Relaxed crystal structures

CaLa3Fe4O12 (Pm), relaxed in r2SCAN:
{"group": "Pm", "cell": {"a": 5.475, "b": 7.814, "c": 5.494, "beta": 89.29}, "sites": [["Ca", "1a", 0.0018, 0, -0.005], ["La", "1a", 0.487, 0, 0.5032], ["La", "1b", 0.4965, 0.5, 0.5615], ["La", "1b", 0.9862, 0.5, 0.0596], ["Fe", "2c", 0.4917, 0.244, 0.0316], ["Fe", "2c", 0.9918, 0.2449, 0.5315], ["O", "1a", 0.572, 0, 0.0417], ["O", "1a", 0.9234, 0, 0.5572], ["O", "1b", 0.0584, 0.5, 0.518], ["O", "1b", 0.4242, 0.5, 0.0288], ["O", "2c", 0.2096, 0.2078, 0.2483], ["O", "2c", 0.2759, 0.2178, 0.748], ["O", "2c", 0.7099, 0.2857, 0.3153], ["O", "2c", 0.7698, 0.2896, 0.8114]]}

Y2CoMnO6 (P21/c), relaxed in r2SCAN:
{"group": "P2_1/c", "cell": {"a": 5.231, "b": 5.577, "c": 9.081, "beta": 124.78}, "sites": [["Y", "4e", 0.2295, 0.0728, 0.7495], ["Co", "2a", 0, 0, 0], ["Mn", "2d", 0.5, 0, 0.5], ["O", "4e", 0.1516, 0.1865, 0.4489], ["O", "4e", 0.263, 0.7092, 0.4435], ["O", "4e", 0.365, 0.0353, 0.2576]]}

K3Ca2RuO6 (C2/m), relaxed in r2SCAN:
{"group": "C2/m", "cell": {"a": 5.783, "b": 10.006, "c": 6.364, "beta": 107.72}, "sites": [["K", "2a", 0, 0, 0], ["K", "4g", 0, 0.3317, 0], ["Ca", "4h", 0, 0.1666, 0.5], ["Ru", "2d", 0, 0.5, 0.5], ["O", "4i", 0.274, 0, 0.6848], ["O", "8j", 0.2059, 0.3558, 0.6843]]}
